Relaxed structures from a DFT study of interstitial Ru at the Lomer edge dislocation in Si (Fd-3m)

They can include metastable forms and reference structures, such as a clean host or a free molecule. Learned potentials proposed many of the starting structures, and made any amorphous part.

The defect in the dipole's cell (RuSi560), relaxed in r2SCAN:
561
Lattice="19.118 -19.3038 -1.9265 19.1181 19.3038 1.9234 0 0 15.3992" pbc="T T T"
Si 19.176 -17.247 -0.001
Si 21.199 -15.868 -0.002
Si 17.362 -15.843 -0.001
Si 15.882 -11.678 -0.001
Si 19.616 -11.743 -0.002
Si 23.461 -11.739 -0.003
Si 12.111 -11.554 0
Si 21.543 -10.353 -0.003
Si 25.445 -10.379 -0.003
Si 10.19 -10.273 -0.001
Si 14.038 -10.293 -0.001
Si 17.774 -10.319 -0.002
Si 8.272 -6.461 -0.001
Si 12.117 -6.461 -0.002
Si 15.826 -6.306 -0.001
Si 19.532 -6.194 -0.003
Si 23.394 -6.182 -0.007
Si 27.355 -6.056 -0.008
Si 31.285 -6.059 -0.012
Si 10.195 -5.23 -0.001
Si 6.489 -5.012 -0.001
Si 13.901 -5.014 -0.001
Si 17.582 -4.813 -0.001
Si 21.4 -4.809 -0.004
Si 25.29 -4.765 -0.012
Si 33.333 -4.742 -0.003
Si 29.329 -4.61 -0.018
Si 9.005 -1.237 -0.001
Si 11.388 -1.238 0
Si 5.405 -0.759 0
Si 14.987 -0.759 -0.001
Si 1.528 -0.703 0
Si 18.864 -0.705 0.001
Si 22.742 -0.659 0.007
Si 35.885 -0.663 -0.002
Si 26.668 -0.595 0.01
Si 31.936 -0.542 0.001
Si 25.651 3.84 1.828
Si 18.829 -18.591 1.923
Si 17.558 -14.486 1.923
Si 21.38 -14.498 1.923
Si 19.515 -13.11 1.923
Si 23.386 -13.14 1.922
Si 15.805 -12.993 1.923
Si 10.194 -8.994 1.924
Si 14.044 -9.007 1.923
Si 17.779 -8.982 1.923
Si 21.546 -8.962 1.922
Si 25.447 -8.945 1.922
Si 29.315 -8.939 1.921
Si 8.259 -7.734 1.924
Si 12.127 -7.734 1.923
Si 15.89 -7.62 1.923
Si 19.626 -7.563 1.922
Si 23.467 -7.581 1.921
Si 27.377 -7.5 1.92
Si 10.196 -3.985 1.924
Si 6.583 -3.711 1.924
Si 13.811 -3.713 1.924
Si 17.399 -3.455 1.925
Si 21.229 -3.438 1.923
Si 25.178 -3.38 1.914
Si 33.458 -3.343 1.924
Si 29.346 -3.166 1.901
Si 8.508 -2.47 1.924
Si 11.886 -2.472 1.924
Si 4.983 -2.092 1.925
Si 15.411 -2.093 1.923
Si 19.213 -2.05 1.925
Si 23.083 -2.034 1.916
Si 27.121 -2 1.889
Si 35.558 -2.018 1.923
Si 31.56 -1.901 1.922
Si 7.935 1.897 1.924
Si 12.459 1.897 1.924
Si 3.926 2.024 1.925
Si 16.471 2.026 1.924
Si 20.345 2.071 1.922
Si 34.485 2.103 1.924
Si 27.544 2.462 1.916
Si 30.95 2.493 1.927
Si 10.196 3.108 1.924
Si 6.036 3.342 1.924
Si 14.357 3.342 1.925
Si 18.313 3.443 1.924
Si 22.151 3.492 1.927
Si 32.884 3.727 1.921
Si 29.236 3.991 1.935
Si 8.255 7.476 1.923
Si 12.133 7.476 1.923
Si 16.041 7.569 1.923
Si 19.878 7.575 1.921
Si 23.602 7.647 1.919
Si 27.375 7.772 1.926
Si 10.195 8.916 1.923
Si 14.06 8.928 1.922
Si 17.953 8.963 1.922
Si 21.715 9.006 1.919
Si 25.448 9.028 1.921
Si 23.678 13.007 1.922
Si 16.109 13.139 1.924
Si 19.971 13.119 1.923
Si 18.106 14.504 1.924
Si 21.923 14.498 1.923
Si 24.119 2.11 1.957
Si 19.176 -17.247 3.847
Si 21.199 -15.867 3.847
Si 17.362 -15.843 3.847
Si 15.882 -11.679 3.848
Si 19.617 -11.743 3.847
Si 23.462 -11.739 3.847
Si 12.111 -11.554 3.847
Si 21.543 -10.352 3.847
Si 25.445 -10.379 3.847
Si 10.19 -10.274 3.848
Si 14.038 -10.293 3.847
Si 17.774 -10.319 3.848
Si 8.272 -6.461 3.849
Si 12.117 -6.462 3.849
Si 15.826 -6.307 3.849
Si 19.533 -6.195 3.848
Si 23.397 -6.181 3.847
Si 27.356 -6.056 3.847
Si 31.281 -6.055 3.847
Si 10.195 -5.23 3.849
Si 6.489 -5.012 3.849
Si 13.901 -5.015 3.849
Si 17.582 -4.815 3.848
Si 21.401 -4.811 3.848
Si 25.294 -4.765 3.847
Si 33.333 -4.743 3.847
Si 29.324 -4.601 3.847
Si 9.006 -1.236 3.848
Si 11.39 -1.237 3.849
Si 5.404 -0.759 3.849
Si 14.993 -0.758 3.847
Si 1.526 -0.703 3.849
Si 18.88 -0.699 3.848
Si 22.746 -0.67 3.845
Si 35.879 -0.661 3.846
Si 31.914 -0.535 3.847
Si 7.542 0.548 3.849
Si 12.854 0.548 3.848
Si 3.593 0.671 3.849
Si 16.806 0.672 3.848
Si 20.691 0.73 3.847
Si 34.061 0.766 3.846
Si 28.045 1.179 3.847
Si 30.447 1.262 3.848
Ru 25.806 2.532 3.846
Si 10.194 4.569 3.849
Si 6.162 4.739 3.849
Si 14.223 4.739 3.849
Si 18.115 4.813 3.848
Si 21.912 4.839 3.848
Si 32.991 5.026 3.847
Si 25.556 5.076 3.846
Si 29.269 5.251 3.847
Si 8.228 6.029 3.849
Si 12.158 6.03 3.849
Si 16.113 6.168 3.849
Si 19.967 6.212 3.848
Si 23.644 6.343 3.848
Si 27.358 6.494 3.847
Si 31.204 6.471 3.846
Si 21.719 10.336 3.847
Si 25.452 10.31 3.847
Si 14.061 10.361 3.848
Si 17.954 10.353 3.848
Si 16.035 11.735 3.848
Si 23.609 11.696 3.847
Si 12.135 11.806 3.847
Si 19.874 11.753 3.848
Si 18.284 15.875 3.849
Si 22.113 15.853 3.848
Si 20.301 17.256 3.848
Si 26.763 -0.756 3.85
Si 24.682 0.545 3.851
Si 24.119 2.106 5.737
Si 18.833 -18.59 5.772
Si 17.563 -14.488 5.772
Si 21.383 -14.498 5.772
Si 19.518 -13.111 5.772
Si 23.387 -13.14 5.772
Si 15.813 -12.991 5.773
Si 10.193 -8.997 5.774
Si 14.043 -9.008 5.773
Si 17.778 -8.983 5.773
Si 21.546 -8.962 5.773
Si 25.447 -8.945 5.773
Si 29.314 -8.939 5.773
Si 8.26 -7.734 5.775
Si 12.126 -7.736 5.774
Si 15.889 -7.622 5.773
Si 19.625 -7.564 5.773
Si 23.467 -7.581 5.773
Si 27.377 -7.5 5.774
Si 10.197 -3.984 5.773
Si 6.583 -3.71 5.773
Si 13.812 -3.711 5.772
Si 17.399 -3.455 5.771
Si 21.23 -3.436 5.771
Si 25.178 -3.38 5.78
Si 33.458 -3.342 5.771
Si 29.347 -3.167 5.795
Si 8.508 -2.469 5.773
Si 11.887 -2.471 5.773
Si 4.983 -2.091 5.774
Si 15.413 -2.092 5.772
Si 19.213 -2.05 5.771
Si 23.085 -2.032 5.777
Si 27.122 -2.002 5.808
Si 35.558 -2.017 5.771
Si 31.56 -1.901 5.773
Si 7.936 1.897 5.773
Si 12.459 1.897 5.773
Si 3.926 2.024 5.774
Si 16.472 2.025 5.772
Si 20.346 2.071 5.773
Si 34.485 2.103 5.769
Si 27.545 2.463 5.779
Si 30.952 2.493 5.768
Si 10.196 3.109 5.773
Si 6.036 3.342 5.773
Si 14.357 3.342 5.773
Si 18.314 3.443 5.772
Si 22.153 3.492 5.769
Si 32.885 3.727 5.772
Si 29.239 3.99 5.759
Si 8.255 7.476 5.774
Si 12.133 7.477 5.773
Si 16.041 7.569 5.774
Si 19.878 7.575 5.775
Si 23.601 7.647 5.775
Si 27.374 7.772 5.768
Si 10.194 8.916 5.774
Si 14.06 8.928 5.774
Si 17.953 8.964 5.775
Si 21.715 9.006 5.776
Si 25.448 9.028 5.774
Si 23.678 13.007 5.773
Si 16.109 13.137 5.774
Si 19.971 13.119 5.773
Si 18.106 14.504 5.773
Si 21.924 14.497 5.773
Si 25.654 3.837 5.865
Si 19.185 -17.248 7.697
Si 21.204 -15.868 7.697
Si 17.374 -15.843 7.697
Si 15.883 -11.68 7.699
Si 19.617 -11.744 7.697
Si 23.462 -11.739 7.697
Si 12.113 -11.558 7.696
Si 21.543 -10.353 7.697
Si 25.445 -10.379 7.698
Si 10.198 -10.269 7.704
Si 14.039 -10.295 7.697
Si 17.775 -10.319 7.699
Si 8.273 -6.458 7.698
Si 12.12 -6.458 7.696
Si 15.826 -6.306 7.697
Si 19.533 -6.194 7.697
Si 23.394 -6.182 7.701
Si 27.355 -6.056 7.702
Si 31.285 -6.059 7.706
Si 10.196 -5.228 7.698
Si 6.49 -5.01 7.698
Si 13.903 -5.012 7.697
Si 17.582 -4.813 7.696
Si 21.401 -4.808 7.698
Si 25.29 -4.766 7.706
Si 33.333 -4.741 7.698
Si 29.329 -4.61 7.714
Si 9.005 -1.236 7.698
Si 11.388 -1.238 7.698
Si 5.405 -0.759 7.699
Si 14.987 -0.76 7.697
Si 1.528 -0.703 7.698
Si 18.865 -0.704 7.694
Si 22.744 -0.658 7.687
Si 35.885 -0.662 7.695
Si 26.67 -0.595 7.687
Si 31.937 -0.542 7.694
Si 7.542 0.548 7.698
Si 12.85 0.548 7.698
Si 3.594 0.671 7.699
Si 16.798 0.671 7.697
Si 20.676 0.716 7.692
Si 24.565 0.764 7.666
Si 34.074 0.768 7.695
Si 28.083 1.218 7.689
Si 30.469 1.244 7.687
Si 10.195 4.569 7.698
Si 6.164 4.738 7.698
Si 14.226 4.738 7.698
Si 18.123 4.811 7.698
Si 21.933 4.83 7.7
Si 33.002 5.028 7.696
Si 29.29 5.233 7.69
Si 8.23 6.029 7.698
Si 12.16 6.029 7.698
Si 16.117 6.167 7.698
Si 19.981 6.208 7.7
Si 23.662 6.348 7.708
Si 27.409 6.522 7.707
Si 31.214 6.469 7.692
Si 21.717 10.339 7.701
Si 25.453 10.31 7.699
Si 14.061 10.362 7.7
Si 17.954 10.353 7.7
Si 16.035 11.736 7.7
Si 23.609 11.696 7.699
Si 12.134 11.806 7.701
Si 19.872 11.755 7.7
Si 18.284 15.875 7.697
Si 22.112 15.854 7.697
Si 20.3 17.257 7.697
Si 25.613 5.102 7.766
Si 18.837 -18.59 9.623
Si 17.565 -14.488 9.623
Si 21.384 -14.498 9.622
Si 19.519 -13.111 9.622
Si 23.388 -13.141 9.622
Si 15.811 -12.995 9.623
Si 10.201 -8.984 9.622
Si 14.044 -9.009 9.623
Si 17.779 -8.981 9.623
Si 21.544 -8.964 9.623
Si 25.446 -8.946 9.623
Si 29.315 -8.94 9.624
Si 8.262 -7.731 9.623
Si 12.134 -7.727 9.622
Si 15.89 -7.621 9.623
Si 19.627 -7.561 9.623
Si 23.465 -7.583 9.625
Si 27.376 -7.5 9.625
Si 10.196 -3.984 9.623
Si 6.583 -3.71 9.623
Si 13.809 -3.713 9.623
Si 17.395 -3.456 9.621
Si 21.225 -3.432 9.619
Si 25.164 -3.356 9.623
Si 33.455 -3.341 9.621
Si 29.316 -3.128 9.624
Si 8.507 -2.469 9.623
Si 11.885 -2.471 9.623
Si 4.982 -2.09 9.624
Si 15.409 -2.092 9.622
Si 19.207 -2.05 9.621
Si 23.068 -2.015 9.618
Si 35.557 -2.015 9.621
Si 27.062 -1.915 9.627
Si 31.557 -1.896 9.621
Si 7.936 1.897 9.623
Si 12.455 1.896 9.623
Si 3.929 2.023 9.624
Si 16.461 2.023 9.622
Si 20.32 2.055 9.62
Si 24.117 2.095 9.606
Si 34.504 2.1 9.62
Si 27.61 2.468 9.616
Si 30.983 2.474 9.615
Si 10.195 3.108 9.623
Si 6.038 3.342 9.623
Si 14.351 3.341 9.623
Si 18.302 3.439 9.622
Si 22.128 3.462 9.618
Si 25.7 3.73 9.635
Si 32.905 3.721 9.618
Si 29.294 3.989 9.617
Si 8.256 7.475 9.624
Si 12.134 7.476 9.624
Si 16.042 7.568 9.624
Si 19.88 7.571 9.626
Si 23.604 7.65 9.634
Si 27.384 7.778 9.637
Si 10.195 8.916 9.624
Si 14.061 8.927 9.624
Si 17.955 8.962 9.625
Si 21.714 9.006 9.627
Si 25.453 9.029 9.626
Si 23.678 13.01 9.621
Si 16.108 13.14 9.624
Si 19.97 13.122 9.623
Si 18.105 14.507 9.623
Si 21.923 14.5 9.622
Si 19.185 -17.248 11.548
Si 21.204 -15.868 11.548
Si 17.374 -15.843 11.548
Si 15.883 -11.68 11.547
Si 19.616 -11.745 11.548
Si 23.461 -11.74 11.547
Si 12.113 -11.558 11.549
Si 21.542 -10.355 11.547
Si 25.445 -10.381 11.547
Si 10.2 -10.267 11.541
Si 14.039 -10.294 11.549
Si 17.775 -10.319 11.547
Si 8.273 -6.458 11.549
Si 12.119 -6.458 11.55
Si 15.826 -6.306 11.548
Si 19.533 -6.191 11.547
Si 23.394 -6.177 11.547
Si 27.35 -6.048 11.547
Si 31.276 -6.048 11.547
Si 10.195 -5.228 11.549
Si 6.489 -5.01 11.549
Si 13.903 -5.012 11.549
Si 17.581 -4.812 11.547
Si 21.401 -4.804 11.547
Si 25.286 -4.754 11.547
Si 33.33 -4.739 11.547
Si 29.314 -4.588 11.547
Si 9.005 -1.237 11.548
Si 11.387 -1.238 11.549
Si 5.406 -0.759 11.549
Si 14.985 -0.76 11.547
Si 1.531 -0.704 11.549
Si 18.858 -0.707 11.547
Si 22.731 -0.665 11.547
Si 35.891 -0.663 11.546
Si 26.665 -0.556 11.548
Si 31.949 -0.545 11.547
Si 7.543 0.548 11.548
Si 12.848 0.548 11.548
Si 3.596 0.671 11.549
Si 16.794 0.671 11.547
Si 20.667 0.713 11.547
Si 24.538 0.769 11.548
Si 34.082 0.768 11.546
Si 28.114 1.24 11.546
Si 30.494 1.246 11.547
Si 10.195 4.568 11.548
Si 6.164 4.738 11.548
Si 14.225 4.738 11.548
Si 18.12 4.808 11.547
Si 21.935 4.815 11.548
Si 25.602 5.039 11.546
Si 33 5.02 11.547
Si 29.298 5.233 11.547
Si 8.229 6.028 11.548
Si 12.16 6.028 11.548
Si 16.117 6.165 11.548
Si 19.982 6.198 11.548
Si 23.674 6.324 11.547
Si 27.389 6.483 11.547
Si 31.218 6.471 11.546
Si 21.717 10.343 11.547
Si 25.453 10.316 11.547
Si 17.953 10.354 11.548
Si 16.034 11.737 11.549
Si 23.609 11.7 11.547
Si 19.87 11.757 11.548
Si 18.282 15.877 11.548
Si 22.112 15.854 11.547
Si 20.3 17.258 11.547
Si 14.063 10.358 11.551
Si 12.137 11.802 11.554
Si 18.833 -18.591 13.473
Si 17.563 -14.488 13.474
Si 21.383 -14.498 13.473
Si 19.518 -13.111 13.473
Si 23.387 -13.141 13.472
Si 15.813 -12.991 13.473
Si 10.193 -8.996 13.472
Si 14.044 -9.007 13.473
Si 17.778 -8.982 13.472
Si 21.544 -8.963 13.47
Si 25.446 -8.946 13.47
Si 29.314 -8.94 13.469
Si 8.26 -7.734 13.472
Si 12.127 -7.735 13.472
Si 15.889 -7.62 13.473
Si 19.625 -7.562 13.471
Si 23.464 -7.583 13.469
Si 27.376 -7.5 13.468
Si 10.195 -3.984 13.474
Si 6.583 -3.71 13.474
Si 13.81 -3.712 13.474
Si 17.395 -3.456 13.473
Si 21.225 -3.432 13.474
Si 25.164 -3.356 13.47
Si 33.455 -3.341 13.473
Si 29.316 -3.129 13.47
Si 8.507 -2.469 13.473
Si 11.885 -2.471 13.474
Si 4.982 -2.091 13.474
Si 15.409 -2.091 13.473
Si 19.206 -2.05 13.474
Si 23.068 -2.015 13.475
Si 35.558 -2.016 13.472
Si 27.062 -1.915 13.469
Si 31.557 -1.896 13.473
Si 7.936 1.897 13.474
Si 12.455 1.896 13.474
Si 3.929 2.023 13.474
Si 16.461 2.023 13.473
Si 20.319 2.056 13.474
Si 24.117 2.095 13.491
Si 34.504 2.1 13.472
Si 27.609 2.468 13.475
Si 30.982 2.474 13.48
Si 10.195 3.108 13.474
Si 6.038 3.341 13.473
Si 14.352 3.341 13.474
Si 18.301 3.439 13.474
Si 22.128 3.462 13.478
Si 25.7 3.73 13.457
Si 32.905 3.721 13.475
Si 29.294 3.989 13.476
Si 8.256 7.474 13.473
Si 12.135 7.474 13.473
Si 16.044 7.565 13.473
Si 19.881 7.572 13.469
Si 23.605 7.649 13.461
Si 27.385 7.78 13.455
Si 10.195 8.913 13.473
Si 14.064 8.923 13.473
Si 17.955 8.962 13.471
Si 21.715 9.006 13.468
Si 25.453 9.029 13.468
Si 23.677 13.01 13.472
Si 16.106 13.14 13.473
Si 19.969 13.123 13.473
Si 18.103 14.507 13.473
Si 21.922 14.5 13.473
Si 25.618 5.104 15.325
Si 7.542 0.548 15.399
Si 12.85 0.547 15.399
Si 3.594 0.671 15.399
Si 16.797 0.671 15.399
Si 20.675 0.716 15.401
Si 24.563 0.764 15.431
Si 34.073 0.768 15.398
Si 28.081 1.219 15.403
Si 30.467 1.244 15.407
Si 10.195 4.568 15.398
Si 6.164 4.738 15.398
Si 14.227 4.738 15.399
Si 18.124 4.811 15.398
Si 21.933 4.83 15.396
Si 33.002 5.027 15.397
Si 29.291 5.234 15.403
Si 8.23 6.028 15.399
Si 12.16 6.028 15.399
Si 16.119 6.165 15.399
Si 19.981 6.208 15.395
Si 23.664 6.346 15.387
Si 27.411 6.524 15.385
Si 31.214 6.47 15.4
Si 21.717 10.339 15.394
Si 25.453 10.31 15.395
Si 14.063 10.359 15.395
Si 17.954 10.353 15.396
Si 16.035 11.736 15.397
Si 23.609 11.696 15.395
Si 12.137 11.802 15.393
Si 19.872 11.755 15.396
Si 18.283 15.875 15.399
Si 22.112 15.854 15.398
Si 20.3 17.258 15.398
